Relaxed surfaces of IrSi2 (Fm-3m)

Miller indices refer to the conventional cell with roughly a = 5.6 Å. A slab's termination, or an adsorbate's site, needn't be the most stable one. Unless it was free, the lattice is the bulk crystal's, which may come from another functional.

A (111) slab (5 Ir and 10 Si atoms), relaxed in r2SCAN:
15
Lattice="4.0142 0 0 -2.0071 3.4764 0 0 0 29.0691" pbc="T T F"
Si 2.007 1.159 7.33
Ir 0 0 8
Si 0 2.318 8.825
Si 0 0 10.409
Ir 0 2.318 11.26
Si 2.007 1.159 12.082
Si 0 2.318 13.725
Ir 2.007 1.159 14.535
Si 0 0 15.344
Si 2.007 1.159 16.987
Ir 0 0 17.809
Si 0 2.318 18.66
Si 0 0 20.244
Ir 0 2.318 21.069
Si 2.007 1.159 21.739

A (221) slab (11 Ir and 22 Si atoms), relaxed in r2SCAN:
33
Lattice="4.0142 0 0 0 12.0426 0 0 0 24.7277" pbc="T T F"
Si 2.007 1.406 7.349
Ir 0 0.045 7.748
Si 0 4.725 8.178
Si 2.007 10.882 8.21
Ir 2.007 3.438 8.534
Si 0 2.078 9.04
Si 2.007 7.987 9.118
Ir 0 6.762 9.471
Si 2.007 5.393 10.029
Si 0 11.418 10.039
Ir 2.007 10.063 10.478
Si 2.007 2.737 10.844
Si 0 8.706 10.989
Ir 0 1.411 11.396
Si 0 6.017 11.782
Si 2.007 0.049 11.896
Ir 2.007 4.683 12.364
Si 2.007 9.318 12.832
Si 0 3.349 12.946
Ir 0 7.956 13.332
Si 0 0.66 13.739
Si 2.007 6.63 13.884
Ir 2.007 11.346 14.249
Si 2.007 3.973 14.698
Si 0 9.991 14.689
Ir 0 2.605 15.257
Si 2.007 1.379 15.61
Si 0 7.289 15.688
Ir 2.007 5.929 16.194
Si 0 4.642 16.55
Si 2.007 10.527 16.517
Ir 0 9.321 16.98
Si 2.007 7.961 17.379

A (331) slab (10 Ir and 20 Si atoms), relaxed in r2SCAN:
30
Lattice="4.0142 0 0 2.0071 8.7487 0 0 0 26.6926" pbc="T T F"
Si 2.005 1.399 7.334
Ir 4.013 0.012 7.552
Si 4.012 7.511 7.909
Si 4.012 4.51 8.599
Ir 2.004 3.259 8.805
Si 4.012 1.838 9.1
Si 2.005 7.829 9.759
Ir 4.012 6.457 10.069
Si 2.005 5.082 10.462
Si 2.005 2.324 11.045
Ir 4.011 0.928 11.355
Si 4.01 8.305 11.72
Si 4.014 5.524 12.371
Ir 2.007 4.134 12.711
Si 4.013 2.75 13.028
Si 4.015 0.013 13.664
Ir 4.014 7.377 13.981
Si 2.007 5.988 14.321
Si 2.011 3.206 14.973
Ir 4.018 1.835 15.338
Si 2.01 0.439 15.648
Si 4.017 6.429 16.231
Ir 2.009 5.055 16.623
Si 4.016 3.682 16.934
Si 4.017 0.925 17.592
Ir 4.017 8.253 17.888
Si 2.01 7.001 18.093
Si 2.009 4.001 18.784
Ir 4.016 2.751 19.141
Si 2.009 1.363 19.358

A (110) slab (16 Ir and 32 Si atoms), relaxed in r2SCAN:
48
Lattice="4.0142 0 0 0 11.3538 0 0 0 30.3768" pbc="T T F"
Ir 0 0 7.274
Si 2.007 1.352 7.343
Si 2.007 10.001 7.343
Si 0 1.415 9.193
Ir 2.007 2.853 9.181
Si 0 4.124 9.244
Si 0 7.23 9.244
Ir 2.007 8.501 9.181
Si 0 9.939 9.193
Ir 0 5.677 11.116
Ir 0 0 11.173
Si 2.007 1.435 11.153
Si 2.007 4.267 11.194
Si 2.007 7.087 11.194
Si 2.007 9.919 11.153
Si 0 1.405 13.199
Ir 2.007 2.834 13.169
Si 0 4.26 13.162
Si 0 7.093 13.162
Ir 2.007 8.52 13.169
Si 0 9.949 13.199
Ir 0 5.677 15.146
Ir 0 0 15.231
Si 2.007 1.421 15.186
Si 2.007 4.256 15.191
Si 2.007 7.097 15.191
Si 2.007 9.933 15.186
Si 0 1.417 17.215
Ir 2.007 2.843 17.207
Si 0 4.272 17.178
Si 0 7.082 17.178
Ir 2.007 8.511 17.207
Si 0 9.937 17.215
Si 2.007 1.41 19.182
Si 2.007 4.242 19.224
Ir 0 5.677 19.204
Si 2.007 7.111 19.224
Si 2.007 9.943 19.182
Ir 0 0 19.26
Si 0 1.553 21.132
Si 0 9.801 21.132
Ir 2.007 2.824 21.196
Si 0 4.262 21.184
Si 0 7.092 21.184
Ir 2.007 8.53 21.196
Si 2.007 4.325 23.034
Si 2.007 7.029 23.034
Ir 0 5.677 23.102

A (211) slab (20 Ir and 40 Si atoms), relaxed in r2SCAN:
60
Lattice="8.0284 0 0 0 9.8327 0 0 0 25.908" pbc="T T F"
Ir 2.007 3.371 7.458
Si 2.007 1.092 7.621
Si 6.021 1.069 7.566
Si 4.135 2.685 8.234
Si 7.907 2.685 8.234
Ir 4.023 0.168 8.421
Ir 8.02 0.168 8.421
Si 0.006 7.579 8.503
Si 4.008 7.579 8.503
Si 6.021 4.182 9.388
Ir 2.007 6.648 9.46
Ir 6.021 6.596 9.456
Si 6.021 9.04 9.529
Si 2.007 9.082 9.512
Si 2.007 4.227 9.592
Si 4.017 5.782 10.627
Si 8.025 5.782 10.627
Si 4.023 0.887 10.705
Si 8.019 0.887 10.705
Ir 4.037 3.325 10.655
Ir 8.006 3.325 10.655
Ir 2.007 0.041 11.8
Si 6.021 2.441 11.767
Si 2.007 2.505 11.758
Si 6.021 7.35 11.766
Si 2.007 7.385 11.77
Ir 6.021 9.817 11.831
Si 0.015 8.995 12.938
Si 3.999 8.995 12.938
Si 0.015 4.115 12.97
Si 3.999 4.115 12.97
Ir 0.012 6.555 12.954
Ir 4.002 6.555 12.954
Si 6.021 0.837 14.14
Ir 2.007 3.237 14.108
Ir 6.021 3.293 14.077
Si 2.007 5.725 14.138
Si 6.021 5.761 14.142
Si 2.007 0.773 14.15
Si 4.023 2.391 15.203
Si 8.019 2.391 15.203
Si 4.017 7.329 15.281
Si 8.025 7.329 15.281
Ir 4.037 9.786 15.253
Ir 8.006 9.786 15.253
Si 2.007 8.883 16.316
Si 2.007 4.028 16.396
Si 6.021 4.07 16.379
Ir 2.007 6.463 16.447
Ir 6.021 6.514 16.452
Si 6.021 8.929 16.52
Si 0.006 5.531 17.405
Si 4.008 5.531 17.405
Ir 4.023 3.109 17.487
Ir 8.02 3.109 17.487
Si 4.135 0.593 17.674
Si 7.907 0.593 17.674
Si 2.007 2.185 18.287
Si 6.021 2.209 18.342
Ir 2.007 9.739 18.45
